Relaxed structures from a DFT study of the bcc Mo(110) / 45.5 O atoms per nm² / hcp Ru(0001) junction

They can include metastable forms and reference structures, such as a clean host or a free molecule. Learned potentials proposed many of the starting structures, and made any amorphous part.

The stack (Mo96O44Ru75), relaxed in r2SCAN under constraints:
215
Lattice="8.1495 0 0 1.4341 11.8579 0 0 0 42" pbc="T T F"
Mo 1.506 0.423 6.5
Mo 4.519 1.27 6.5
Mo 7.532 2.117 6.5
Mo 2.396 2.964 6.5
Mo 5.409 3.811 6.5
Mo 8.422 4.658 6.5
Mo 3.285 5.505 6.5
Mo 6.298 6.352 6.5
Mo 1.162 7.199 6.5
Mo 4.175 8.046 6.5
Mo 7.188 8.893 6.5
Mo 2.051 9.74 6.5
Mo 5.064 10.587 6.5
Mo 8.077 11.434 6.5
Mo 0 0 8.745
Mo 3.013 0.847 8.745
Mo 6.026 1.694 8.745
Mo 0.889 2.541 8.745
Mo 3.902 3.388 8.745
Mo 6.915 4.235 8.745
Mo 1.779 5.082 8.745
Mo 4.792 5.929 8.745
Mo 7.805 6.776 8.745
Mo 2.668 7.623 8.745
Mo 5.681 8.47 8.745
Mo 8.694 9.317 8.745
Mo 3.558 10.164 8.745
Mo 6.571 11.011 8.745
Mo 1.502 0.43 10.998
Mo 4.515 1.276 10.992
Mo 7.538 2.118 10.985
Mo 2.398 2.966 10.991
Mo 5.418 3.806 10.986
Mo 8.424 4.657 10.985
Mo 3.29 5.499 10.985
Mo 6.301 6.351 10.983
Mo 1.163 7.202 10.981
Mo 4.175 8.049 10.984
Mo 7.188 8.892 10.981
Mo 2.052 9.749 10.98
Mo 5.065 10.589 10.983
Mo 8.075 11.442 10.994
Mo 3.01 0.801 13.235
Mo 3.888 3.356 13.245
Mo 1.783 5.044 13.245
Mo 4.817 5.892 13.235
Mo 7.814 6.743 13.227
Mo 2.687 7.607 13.213
Mo 5.694 8.445 13.234
Mo 8.707 9.303 13.243
Mo 3.554 10.148 13.236
Mo 6.572 10.985 13.227
Mo 6.008 1.67 13.261
Mo 0.886 2.52 13.265
Mo 6.921 4.212 13.251
Mo 1.431 11.833 13.252
Mo 2.551 2.832 15.421
Mo 3.326 5.364 15.443
Mo 1.194 7.04 15.394
Mo 4.188 7.902 15.447
Mo 1.469 0.308 15.497
Mo 4.611 1.17 15.487
Mo 7.569 2.002 15.476
Mo 5.482 3.706 15.516
Mo 6.392 6.227 15.529
Mo 7.292 8.767 15.478
Mo 2.077 9.62 15.536
Mo 5.111 10.487 15.451
Mo 8.087 11.313 15.541
Mo 8.369 4.489 15.605
O 1.628 5.559 16.722
O 4.704 6.432 16.741
O 8.551 9.796 16.718
O 7.93 0.542 16.843
O 3.788 3.943 16.833
O 7.793 7.286 16.781
O 2.526 8.067 16.772
O 5.567 8.945 16.763
O 3.479 10.678 16.799
O 6.275 11.557 16.849
O 5.921 2.214 16.85
O 6.542 4.767 16.939
O 2.595 1.367 17.018
O 0.493 3.036 17.092
Mo 1.662 6.934 18.295
Mo 7.375 2.044 18.425
Mo 4.741 5.121 18.404
Mo 4.688 11.458 18.367
Mo 1.709 2.242 18.606
Mo 5.701 9.057 18.716
O 3.198 6.001 18.819
O 3.253 1.265 19.526
O 1.724 3.771 19.537
O 5.851 6.04 19.542
O 8.762 10.775 19.488
O 7.343 3.558 19.594
O 4.6 3.696 19.573
O 8.621 6.067 19.553
O 4.336 8.356 19.565
O 6.036 10.711 19.635
O 0.527 1.25 19.704
O 5.983 1.266 19.692
O 1.789 8.349 19.662
O 7.243 8.442 19.721
O 3.334 10.82 19.721
Mo 4.493 2.245 20.705
Mo 8.445 4.503 20.725
Mo 7.137 6.661 20.725
Mo 3.039 9.254 20.844
Mo 7.461 11.52 20.815
Mo 8.652 9.315 20.897
Mo 1.853 11.501 20.952
O 8.467 7.574 22.111
O 4.519 0.512 22.188
O 3.147 2.844 22.231
O 0.357 2.945 22.233
O 1.647 5.238 22.211
O 7.104 5.197 22.179
O 5.867 7.578 22.21
O 7.237 10.007 22.214
O 1.73 0.48 22.268
O 7.197 0.471 22.271
O 5.769 2.842 22.266
O 4.435 5.264 22.305
O 3.062 7.736 22.272
O 4.406 9.942 22.284
O 1.76 10.006 22.354
Mo 1.709 2.037 23.529
Mo 3.064 4.471 23.529
Mo 1.681 6.881 23.547
Mo 4.439 6.85 23.525
Mo 5.866 9.206 23.537
Mo 7.182 2.056 23.582
Mo 5.775 4.451 23.579
Mo 4.479 11.567 23.556
Mo 4.457 2.048 23.652
Mo 8.517 4.461 23.651
Mo 7.182 6.891 23.658
Mo 7.353 11.478 23.734
Mo 3.04 9.255 23.771
Ru 1.672 0.498 25.706
Ru 4.422 0.497 25.738
Ru 0.359 2.853 25.745
Ru 3.06 2.897 25.715
Ru 5.798 2.901 25.738
Ru 1.731 5.26 25.719
Ru 4.428 5.258 25.706
Ru 5.81 7.649 25.736
Ru 8.537 7.683 25.722
Ru 7.164 0.505 25.78
Ru 7.139 5.259 25.752
Ru 3.087 7.602 25.756
Ru 1.702 10.043 25.786
Ru 4.493 10.014 25.751
Ru 7.211 9.971 25.78
Ru 1.717 2.08 27.9
Ru 4.427 2.094 27.913
Ru 7.135 2.091 27.922
Ru 3.082 4.462 27.917
Ru 5.79 4.467 27.925
Ru 8.516 4.468 27.911
Ru 1.72 6.835 27.906
Ru 4.451 6.828 27.913
Ru 7.18 6.842 27.913
Ru 3.097 9.215 27.898
Ru 5.829 9.212 27.919
Ru 8.556 9.201 27.937
Ru 1.784 11.574 27.934
Ru 4.476 11.59 27.896
Ru 7.209 11.576 27.917
Ru 1.699 0.517 30.028
Ru 4.409 0.514 30.026
Ru 7.131 0.52 30.022
Ru 0.355 2.888 30.014
Ru 3.066 2.887 30.021
Ru 5.785 2.884 30.029
Ru 1.724 5.26 30.021
Ru 4.438 5.259 30.027
Ru 7.157 5.258 30.024
Ru 3.099 7.631 30.014
Ru 5.81 7.63 30.022
Ru 8.531 7.625 30.034
Ru 1.758 10.001 30.04
Ru 4.472 10.002 30.017
Ru 7.185 10.002 30.023
Ru 1.708 2.094 32.137
Ru 4.424 2.094 32.137
Ru 7.141 2.094 32.137
Ru 3.081 4.466 32.137
Ru 5.798 4.466 32.137
Ru 8.514 4.466 32.137
Ru 1.738 6.838 32.137
Ru 4.455 6.838 32.137
Ru 7.171 6.838 32.137
Ru 3.112 9.209 32.137
Ru 5.828 9.209 32.137
Ru 8.545 9.209 32.137
Ru 1.769 11.581 32.137
Ru 4.485 11.581 32.137
Ru 7.202 11.581 32.137
Ru 1.695 0.516 34.258
Ru 4.412 0.516 34.258
Ru 7.128 0.516 34.258
Ru 0.352 2.888 34.258
Ru 3.069 2.888 34.258
Ru 5.785 2.888 34.258
Ru 1.726 5.259 34.258
Ru 4.442 5.259 34.258
Ru 7.159 5.259 34.258
Ru 3.099 7.631 34.258
Ru 5.816 7.631 34.258
Ru 8.532 7.631 34.258
Ru 1.756 10.003 34.258
Ru 4.473 10.003 34.258
Ru 7.189 10.003 34.258

One of the parted halves (Mo70O12), relaxed in r2SCAN with the first 28 atoms held:
82
Lattice="8.1495 0 0 1.4341 11.8579 0 0 0 42" pbc="T T F"
Mo 1.506 0.423 6.5
Mo 4.519 1.27 6.5
Mo 7.532 2.117 6.5
Mo 2.396 2.964 6.5
Mo 5.409 3.811 6.5
Mo 8.422 4.658 6.5
Mo 3.285 5.505 6.5
Mo 6.298 6.352 6.5
Mo 1.162 7.199 6.5
Mo 4.175 8.046 6.5
Mo 7.188 8.893 6.5
Mo 2.051 9.74 6.5
Mo 5.064 10.587 6.5
Mo 8.077 11.434 6.5
Mo 0 0 8.745
Mo 3.013 0.847 8.745
Mo 6.026 1.694 8.745
Mo 0.889 2.541 8.745
Mo 3.902 3.388 8.745
Mo 6.915 4.235 8.745
Mo 1.779 5.082 8.745
Mo 4.792 5.929 8.745
Mo 7.805 6.776 8.745
Mo 2.668 7.623 8.745
Mo 5.681 8.47 8.745
Mo 8.694 9.317 8.745
Mo 3.558 10.164 8.745
Mo 6.571 11.011 8.745
Mo 1.499 0.42 10.987
Mo 4.519 1.269 10.988
Mo 7.53 2.118 10.993
Mo 2.399 2.953 10.975
Mo 5.406 3.814 10.977
Mo 8.43 4.657 10.986
Mo 3.286 5.509 10.986
Mo 6.306 6.348 10.981
Mo 1.165 7.206 10.978
Mo 4.183 8.041 10.989
Mo 7.188 8.894 10.986
Mo 2.051 9.738 10.986
Mo 5.06 10.589 10.995
Mo 8.076 11.425 10.986
Mo 6.034 1.662 13.221
Mo 0.893 2.507 13.245
Mo 3.909 3.364 13.229
Mo 6.921 4.211 13.243
Mo 1.784 5.052 13.215
Mo 7.812 6.751 13.236
Mo 2.672 7.595 13.24
Mo 6.583 10.974 13.249
Mo 1.444 11.818 13.248
Mo 3.026 0.819 13.267
Mo 4.795 5.885 13.263
Mo 5.688 8.437 13.251
Mo 8.706 9.277 13.269
Mo 3.568 10.131 13.256
Mo 4.508 1.181 15.436
Mo 7.572 2.022 15.438
Mo 8.434 4.567 15.439
Mo 3.336 5.415 15.445
Mo 1.539 0.318 15.507
Mo 2.407 2.951 15.542
Mo 5.444 3.651 15.525
Mo 6.366 6.254 15.516
Mo 1.225 7.055 15.526
Mo 4.219 7.947 15.519
Mo 7.224 8.779 15.515
Mo 2.092 9.631 15.521
Mo 5.091 10.471 15.522
Mo 8.08 11.387 15.541
O 4.665 6.363 16.647
O 7.978 0.551 16.676
O 2.886 1.365 16.651
O 0.72 3.062 16.652
O 3.806 3.881 16.678
O 6.791 4.651 16.656
O 7.726 7.203 16.69
O 2.538 8.04 16.693
O 5.563 8.947 16.702
O 8.559 9.803 16.673
O 3.408 10.656 16.699
O 6.415 11.56 16.676

One of the parted halves (Mo28O32Ru75), relaxed in r2SCAN with the first 30 atoms held:
135
Lattice="8.1495 0 0 1.4341 11.8579 0 0 0 42" pbc="T T F"
Ru 2.597 1.658 32.187
Ru 5.314 1.658 32.187
Ru 8.03 1.658 32.187
Ru 1.254 4.03 32.187
Ru 3.971 4.03 32.187
Ru 6.687 4.03 32.187
Ru 2.628 6.401 32.187
Ru 5.344 6.401 32.187
Ru 8.061 6.401 32.187
Ru 1.284 8.773 32.187
Ru 4.001 8.773 32.187
Ru 6.717 8.773 32.187
Ru 2.658 11.144 32.187
Ru 5.374 11.144 32.187
Ru 8.091 11.144 32.187
Ru 2.585 0.08 34.308
Ru 5.301 0.08 34.308
Ru 8.018 0.08 34.308
Ru 1.242 2.452 34.308
Ru 3.958 2.452 34.308
Ru 6.675 2.452 34.308
Ru 2.615 4.823 34.308
Ru 5.332 4.823 34.308
Ru 8.048 4.823 34.308
Ru 1.272 7.195 34.308
Ru 3.988 7.195 34.308
Ru 6.705 7.195 34.308
Ru 2.645 9.566 34.308
Ru 5.362 9.566 34.308
Ru 8.078 9.566 34.308
O 2.291 6.473 17.019
O 0.342 2.461 17.212
O 3.95 0.9 17.749
O 5.86 2.896 17.683
O 4.788 7.356 17.923
Mo 3.172 6.467 18.431
Mo 7.566 2.09 18.556
O 4.193 4.81 18.603
Mo 3.976 2.717 18.679
Mo 6.003 4.051 19.235
Mo 6.027 7.941 19.226
Mo 5.657 11.786 19.231
O 6.333 0.651 19.336
O 1.41 10.261 19.42
O 8.081 7.978 19.549
O 6.685 10.099 19.521
O 0.903 1.061 19.595
O 2.378 3.264 19.603
O 1.567 5.768 19.609
O 6.537 5.966 19.708
O 2.871 7.963 19.688
O 4.2 10.454 19.779
O 7.857 3.489 19.922
Mo 5.226 1.888 20.629
Mo 2.588 1.586 20.69
Mo 4.482 8.608 20.653
Mo 8.185 10.888 20.685
Mo 2.624 11.328 20.676
Mo 1.211 4.325 20.787
Mo 8.168 6.467 20.845
Mo 1.236 8.744 20.805
O 2.688 9.653 22.079
O 5.369 0.038 22.229
O 8.029 0.034 22.188
O 2.57 0.096 22.223
O 3.934 2.452 22.185
O 4.066 7.264 22.23
O 8.119 9.535 22.215
O 6.619 2.432 22.278
O 1.234 2.524 22.259
O 2.547 4.843 22.272
O 5.334 4.834 22.331
O 8.054 4.887 22.28
O 1.307 7.233 22.256
O 6.821 7.188 22.31
O 5.407 9.509 22.28
Mo 8.015 1.651 23.583
Mo 6.673 4.035 23.605
Mo 3.959 4.06 23.584
Mo 5.373 6.414 23.576
Mo 2.644 6.486 23.605
Mo 3.977 8.794 23.648
Mo 6.789 8.781 23.626
Mo 5.388 11.123 23.586
Mo 5.32 1.627 23.653
Mo 2.58 1.657 23.673
Mo 1.259 4.062 23.729
Mo 2.633 11.085 23.683
Mo 8.145 11.073 23.685
Mo 8.126 6.488 23.756
Ru 2.59 0.088 25.772
Ru 5.306 0.079 25.773
Ru 8.017 0.087 25.791
Ru 1.231 2.438 25.782
Ru 3.953 2.462 25.767
Ru 6.677 2.457 25.757
Ru 2.633 4.844 25.775
Ru 5.328 4.829 25.751
Ru 8.03 4.821 25.809
Ru 3.994 7.203 25.784
Ru 6.707 7.214 25.81
Ru 1.3 7.252 25.822
Ru 2.613 9.548 25.806
Ru 8.109 9.547 25.829
Ru 5.371 9.577 25.761
Ru 2.6 1.659 27.967
Ru 5.314 1.657 27.969
Ru 8.027 1.666 27.972
Ru 1.26 4.033 27.97
Ru 3.974 4.031 27.972
Ru 6.684 4.027 27.974
Ru 2.627 6.402 27.965
Ru 5.346 6.396 27.964
Ru 8.075 6.405 27.969
Ru 1.289 8.776 27.997
Ru 4.001 8.784 27.958
Ru 6.722 8.786 27.964
Ru 2.666 11.14 27.958
Ru 5.377 11.147 27.961
Ru 8.087 11.14 27.964
Ru 2.584 0.08 30.073
Ru 5.3 0.08 30.075
Ru 8.02 0.081 30.066
Ru 1.242 2.45 30.076
Ru 6.674 2.449 30.077
Ru 3.958 2.453 30.075
Ru 2.616 4.826 30.076
Ru 5.332 4.827 30.076
Ru 8.047 4.824 30.075
Ru 1.274 7.193 30.084
Ru 3.993 7.197 30.067
Ru 6.703 7.196 30.069
Ru 2.649 9.571 30.082
Ru 5.362 9.566 30.07
Ru 8.078 9.571 30.084

One of the parted halves (Mo28O33Ru75), relaxed in r2SCAN with the first 30 atoms held:
136
Lattice="8.1495 0 0 1.4341 11.8579 0 0 0 42" pbc="T T F"
Ru 2.597 1.658 32.187
Ru 5.314 1.658 32.187
Ru 8.03 1.658 32.187
Ru 1.254 4.03 32.187
Ru 3.971 4.03 32.187
Ru 6.687 4.03 32.187
Ru 2.628 6.401 32.187
Ru 5.344 6.401 32.187
Ru 8.061 6.401 32.187
Ru 1.284 8.773 32.187
Ru 4.001 8.773 32.187
Ru 6.717 8.773 32.187
Ru 2.658 11.144 32.187
Ru 5.374 11.144 32.187
Ru 8.091 11.144 32.187
Ru 2.585 0.08 34.308
Ru 5.301 0.08 34.308
Ru 8.018 0.08 34.308
Ru 1.242 2.452 34.308
Ru 3.958 2.452 34.308
Ru 6.675 2.452 34.308
Ru 2.615 4.823 34.308
Ru 5.332 4.823 34.308
Ru 8.048 4.823 34.308
Ru 1.272 7.195 34.308
Ru 3.988 7.195 34.308
Ru 6.705 7.195 34.308
Ru 2.645 9.566 34.308
Ru 5.362 9.566 34.308
Ru 8.078 9.566 34.308
O 2.887 6.629 17.051
O 6.671 8.128 17.078
O 0.436 2.315 17.179
O 4.07 0.9 17.711
O 5.972 2.84 17.655
Mo 7.691 1.968 18.546
Mo 3.269 6.405 18.649
Mo 4.109 2.682 18.695
O 4.354 4.773 18.673
Mo 6.563 8.06 18.739
Mo 6.174 3.997 19.163
O 4.827 7.567 19.246
Mo 5.709 11.744 19.177
O 6.386 0.58 19.302
O 6.855 5.923 19.382
O 1.357 10.225 19.413
O 8.255 7.886 19.511
O 6.718 9.907 19.469
O 1.009 0.944 19.579
O 2.485 3.174 19.644
O 1.668 5.656 19.557
O 4.166 10.485 19.573
O 2.629 7.947 19.666
O 7.973 3.398 19.884
Mo 5.305 1.837 20.607
Mo 2.683 1.456 20.658
Mo 8.157 10.887 20.706
Mo 2.594 11.165 20.699
Mo 1.286 4.231 20.802
Mo 8.24 6.361 20.791
Mo 3.892 8.875 20.776
Mo 1.299 8.766 20.884
O 8.003 0.029 22.22
O 2.565 0.057 22.249
O 3.961 2.412 22.166
O 8.066 4.842 22.241
O 6.813 7.155 22.203
O 3.954 7.308 22.227
O 5.294 9.517 22.241
O 8.077 9.542 22.227
O 5.356 0.016 22.265
O 6.631 2.417 22.274
O 1.254 2.504 22.258
O 2.571 4.833 22.286
O 5.329 4.817 22.286
O 1.289 7.195 22.278
O 2.616 9.622 22.276
Mo 5.354 6.409 23.508
Mo 8.018 1.652 23.582
Mo 3.973 4.043 23.57
Mo 6.671 4.031 23.582
Mo 2.621 6.468 23.63
Mo 6.741 8.754 23.568
Mo 5.373 11.107 23.604
Mo 2.592 1.65 23.662
Mo 5.322 1.619 23.651
Mo 1.261 4.049 23.729
Mo 8.087 6.475 23.717
Mo 3.971 8.772 23.719
Mo 2.625 11.122 23.738
Mo 8.124 11.059 23.711
Ru 5.33 4.831 25.73
Ru 2.593 0.091 25.788
Ru 5.301 0.077 25.782
Ru 8.007 0.089 25.809
Ru 1.234 2.434 25.784
Ru 3.955 2.458 25.767
Ru 6.677 2.458 25.753
Ru 2.634 4.828 25.774
Ru 8.027 4.819 25.797
Ru 1.284 7.242 25.81
Ru 3.994 7.186 25.796
Ru 6.695 7.207 25.778
Ru 2.606 9.547 25.826
Ru 8.097 9.524 25.813
Ru 5.379 9.567 25.774
Ru 2.601 1.66 27.973
Ru 5.314 1.657 27.97
Ru 8.024 1.667 27.973
Ru 1.257 4.031 27.968
Ru 3.977 4.028 27.97
Ru 6.681 4.027 27.969
Ru 2.622 6.398 27.96
Ru 5.346 6.391 27.96
Ru 8.069 6.401 27.962
Ru 1.283 8.769 27.997
Ru 4 8.779 27.962
Ru 6.721 8.776 27.963
Ru 2.665 11.138 27.965
Ru 5.374 11.141 27.967
Ru 8.085 11.131 27.966
Ru 2.584 0.079 30.076
Ru 5.301 0.079 30.076
Ru 8.017 0.081 30.068
Ru 1.241 2.449 30.076
Ru 6.674 2.45 30.077
Ru 3.957 2.453 30.076
Ru 2.615 4.824 30.074
Ru 5.331 4.826 30.075
Ru 8.046 4.823 30.073
Ru 1.272 7.189 30.084
Ru 3.991 7.193 30.066
Ru 6.702 7.193 30.067
Ru 2.646 9.567 30.084
Ru 5.362 9.563 30.073
Ru 8.077 9.568 30.084

One of the parted halves (Mo70O13), relaxed in r2SCAN with the first 28 atoms held:
83
Lattice="8.1495 0 0 1.4341 11.8579 0 0 0 42" pbc="T T F"
Mo 1.506 0.423 6.5
Mo 4.519 1.27 6.5
Mo 7.532 2.117 6.5
Mo 2.396 2.964 6.5
Mo 5.409 3.811 6.5
Mo 8.422 4.658 6.5
Mo 3.285 5.505 6.5
Mo 6.298 6.352 6.5
Mo 1.162 7.199 6.5
Mo 4.175 8.046 6.5
Mo 7.188 8.893 6.5
Mo 2.051 9.74 6.5
Mo 5.064 10.587 6.5
Mo 8.077 11.434 6.5
Mo 0 0 8.745
Mo 3.013 0.847 8.745
Mo 6.026 1.694 8.745
Mo 0.889 2.541 8.745
Mo 3.902 3.388 8.745
Mo 6.915 4.235 8.745
Mo 1.779 5.082 8.745
Mo 4.792 5.929 8.745
Mo 7.805 6.776 8.745
Mo 2.668 7.623 8.745
Mo 5.681 8.47 8.745
Mo 8.694 9.317 8.745
Mo 3.558 10.164 8.745
Mo 6.571 11.011 8.745
Mo 1.508 0.42 10.985
Mo 4.52 1.265 10.985
Mo 7.531 2.117 10.993
Mo 2.395 2.958 10.98
Mo 5.403 3.808 10.984
Mo 8.423 4.659 10.987
Mo 3.285 5.506 10.986
Mo 6.305 6.345 10.98
Mo 1.165 7.202 10.974
Mo 4.182 8.043 10.983
Mo 7.189 8.895 10.984
Mo 2.053 9.74 10.985
Mo 5.065 10.588 10.986
Mo 8.08 11.43 10.99
Mo 0.902 2.503 13.239
Mo 3.912 3.352 13.239
Mo 1.786 5.051 13.216
Mo 4.794 5.896 13.248
Mo 7.812 6.751 13.233
Mo 2.673 7.598 13.231
Mo 5.692 8.439 13.244
Mo 3.569 10.13 13.248
Mo 3.022 0.819 13.254
Mo 6.037 1.66 13.254
Mo 6.928 4.202 13.259
Mo 8.71 9.267 13.259
Mo 6.582 10.975 13.254
Mo 1.444 11.818 13.254
Mo 8.428 4.552 15.429
Mo 3.343 5.416 15.429
Mo 1.546 0.317 15.508
Mo 4.542 1.165 15.513
Mo 7.559 1.995 15.513
Mo 2.403 2.927 15.54
Mo 5.431 3.696 15.514
Mo 6.342 6.255 15.511
Mo 1.216 7.06 15.537
Mo 4.226 7.948 15.511
Mo 7.226 8.762 15.517
Mo 2.117 9.618 15.518
Mo 5.11 10.476 15.518
Mo 8.114 11.31 15.518
O 8.012 0.471 16.685
O 2.87 1.348 16.676
O 5.884 2.177 16.689
O 0.736 3.075 16.673
O 3.741 3.925 16.677
O 6.808 4.703 16.654
O 4.653 6.378 16.655
O 7.733 7.187 16.69
O 2.541 8.018 16.69
O 5.579 8.934 16.696
O 8.583 9.756 16.674
O 3.428 10.633 16.691
O 6.449 11.484 16.688

One of the parted halves (Mo28O31Ru75), relaxed in r2SCAN with the first 30 atoms held:
134
Lattice="8.1495 0 0 1.4341 11.8579 0 0 0 42" pbc="T T F"
Ru 2.597 1.658 32.187
Ru 5.314 1.658 32.187
Ru 8.03 1.658 32.187
Ru 1.254 4.03 32.187
Ru 3.971 4.03 32.187
Ru 6.687 4.03 32.187
Ru 2.628 6.401 32.187
Ru 5.344 6.401 32.187
Ru 8.061 6.401 32.187
Ru 1.284 8.773 32.187
Ru 4.001 8.773 32.187
Ru 6.717 8.773 32.187
Ru 2.658 11.144 32.187
Ru 5.374 11.144 32.187
Ru 8.091 11.144 32.187
Ru 2.585 0.08 34.308
Ru 5.301 0.08 34.308
Ru 8.018 0.08 34.308
Ru 1.242 2.452 34.308
Ru 3.958 2.452 34.308
Ru 6.675 2.452 34.308
Ru 2.615 4.823 34.308
Ru 5.332 4.823 34.308
Ru 8.048 4.823 34.308
Ru 1.272 7.195 34.308
Ru 3.988 7.195 34.308
Ru 6.705 7.195 34.308
Ru 2.645 9.566 34.308
Ru 5.362 9.566 34.308
Ru 8.078 9.566 34.308
O 2.262 6.475 17.029
O 0.332 2.414 17.183
O 5.841 2.841 17.655
O 3.934 0.873 17.762
O 4.773 7.339 17.938
Mo 3.15 6.453 18.435
Mo 7.557 2.067 18.533
O 4.188 4.794 18.565
Mo 3.967 2.706 18.665
Mo 6.006 4.04 19.184
Mo 6.012 7.914 19.244
Mo 5.651 11.779 19.253
O 6.316 0.653 19.366
O 1.401 10.249 19.423
O 6.678 10.09 19.537
O 0.899 1.053 19.594
O 2.374 3.26 19.605
O 1.558 5.757 19.626
O 8.065 7.957 19.554
O 2.863 7.948 19.696
O 6.492 5.94 19.76
O 4.198 10.44 19.793
O 7.854 3.484 19.881
Mo 5.224 1.935 20.625
Mo 2.582 1.583 20.689
Mo 4.473 8.584 20.672
Mo 8.177 10.875 20.692
Mo 2.621 11.32 20.675
Mo 1.194 4.303 20.798
Mo 1.226 8.729 20.805
Mo 8.16 6.449 20.858
O 2.683 9.641 22.072
O 5.363 0.035 22.217
O 8.021 0.033 22.183
O 2.565 0.09 22.218
O 1.219 2.516 22.249
O 3.931 2.469 22.191
O 1.308 7.217 22.249
O 4.1 7.212 22.239
O 8.113 9.522 22.216
O 6.595 2.472 22.29
O 2.575 4.824 22.267
O 8.002 4.872 22.276
O 6.802 7.152 22.34
O 5.404 9.496 22.288
Mo 8.004 1.651 23.582
Mo 3.969 4.061 23.606
Mo 6.633 4.054 23.633
Mo 5.377 6.381 23.628
Mo 2.65 6.468 23.604
Mo 6.786 8.775 23.636
Mo 5.385 11.119 23.581
Mo 2.565 1.65 23.671
Mo 5.307 1.624 23.652
Mo 1.248 4.048 23.723
Mo 3.976 8.785 23.653
Mo 2.626 11.077 23.676
Mo 8.137 11.069 23.679
Mo 8.135 6.479 23.765
Ru 2.585 0.084 25.769
Ru 5.3 0.071 25.772
Ru 8.011 0.082 25.785
Ru 1.224 2.438 25.774
Ru 3.942 2.464 25.765
Ru 6.672 2.462 25.758
Ru 2.632 4.828 25.775
Ru 5.32 4.825 25.791
Ru 8.018 4.807 25.812
Ru 3.997 7.197 25.78
Ru 6.7 7.209 25.811
Ru 1.302 7.255 25.82
Ru 2.61 9.549 25.806
Ru 8.108 9.547 25.831
Ru 5.365 9.573 25.759
Ru 2.595 1.656 27.967
Ru 5.311 1.653 27.961
Ru 8.024 1.663 27.97
Ru 1.256 4.027 27.971
Ru 3.968 4.027 27.978
Ru 6.681 4.025 27.979
Ru 2.624 6.399 27.957
Ru 5.342 6.396 27.973
Ru 8.074 6.402 27.962
Ru 1.287 8.774 27.998
Ru 4 8.783 27.958
Ru 6.72 8.785 27.964
Ru 2.663 11.137 27.958
Ru 5.374 11.147 27.96
Ru 8.084 11.139 27.962
Ru 2.582 0.078 30.074
Ru 5.298 0.08 30.075
Ru 8.018 0.08 30.067
Ru 1.24 2.448 30.075
Ru 6.673 2.447 30.078
Ru 3.956 2.451 30.075
Ru 2.614 4.825 30.079
Ru 5.33 4.825 30.084
Ru 8.046 4.823 30.077
Ru 1.273 7.191 30.083
Ru 3.991 7.196 30.068
Ru 6.702 7.195 30.069
Ru 2.648 9.57 30.082
Ru 5.361 9.565 30.07
Ru 8.077 9.57 30.085

One of the parted halves (Mo70O12), relaxed in r2SCAN with the first 28 atoms held:
82
Lattice="8.1495 0 0 1.4341 11.8579 0 0 0 42" pbc="T T F"
Mo 1.506 0.423 6.5
Mo 4.519 1.27 6.5
Mo 7.532 2.117 6.5
Mo 2.396 2.964 6.5
Mo 5.409 3.811 6.5
Mo 8.422 4.658 6.5
Mo 3.285 5.505 6.5
Mo 6.298 6.352 6.5
Mo 1.162 7.199 6.5
Mo 4.175 8.046 6.5
Mo 7.188 8.893 6.5
Mo 2.051 9.74 6.5
Mo 5.064 10.587 6.5
Mo 8.077 11.434 6.5
Mo 0 0 8.745
Mo 3.013 0.847 8.745
Mo 6.026 1.694 8.745
Mo 0.889 2.541 8.745
Mo 3.902 3.388 8.745
Mo 6.915 4.235 8.745
Mo 1.779 5.082 8.745
Mo 4.792 5.929 8.745
Mo 7.805 6.776 8.745
Mo 2.668 7.623 8.745
Mo 5.681 8.47 8.745
Mo 8.694 9.317 8.745
Mo 3.558 10.164 8.745
Mo 6.571 11.011 8.745
Mo 1.499 0.42 10.987
Mo 4.519 1.268 10.988
Mo 7.529 2.118 10.993
Mo 2.399 2.953 10.975
Mo 5.406 3.815 10.977
Mo 8.429 4.657 10.987
Mo 3.286 5.509 10.987
Mo 6.306 6.348 10.981
Mo 1.165 7.206 10.978
Mo 4.183 8.041 10.989
Mo 7.188 8.894 10.986
Mo 2.051 9.738 10.987
Mo 5.06 10.589 10.995
Mo 8.076 11.425 10.986
Mo 6.034 1.662 13.221
Mo 0.893 2.507 13.245
Mo 3.909 3.364 13.229
Mo 6.921 4.211 13.243
Mo 1.784 5.052 13.215
Mo 7.811 6.751 13.236
Mo 2.672 7.595 13.241
Mo 6.583 10.974 13.249
Mo 1.444 11.818 13.249
Mo 3.026 0.819 13.267
Mo 4.795 5.885 13.263
Mo 5.688 8.437 13.251
Mo 8.705 9.277 13.269
Mo 3.567 10.13 13.256
Mo 4.508 1.181 15.437
Mo 7.571 2.022 15.438
Mo 8.434 4.567 15.44
Mo 3.336 5.415 15.445
Mo 1.538 0.318 15.507
Mo 2.407 2.951 15.543
Mo 5.444 3.651 15.525
Mo 6.366 6.254 15.517
Mo 1.224 7.055 15.526
Mo 4.219 7.946 15.519
Mo 7.224 8.779 15.516
Mo 2.092 9.631 15.522
Mo 5.091 10.472 15.522
Mo 8.081 11.387 15.541
O 4.665 6.363 16.647
O 7.977 0.551 16.676
O 2.888 1.364 16.652
O 0.72 3.062 16.652
O 3.804 3.882 16.678
O 6.791 4.65 16.656
O 7.725 7.203 16.691
O 2.538 8.039 16.693
O 5.563 8.948 16.702
O 8.559 9.803 16.674
O 3.408 10.656 16.699
O 6.414 11.56 16.676
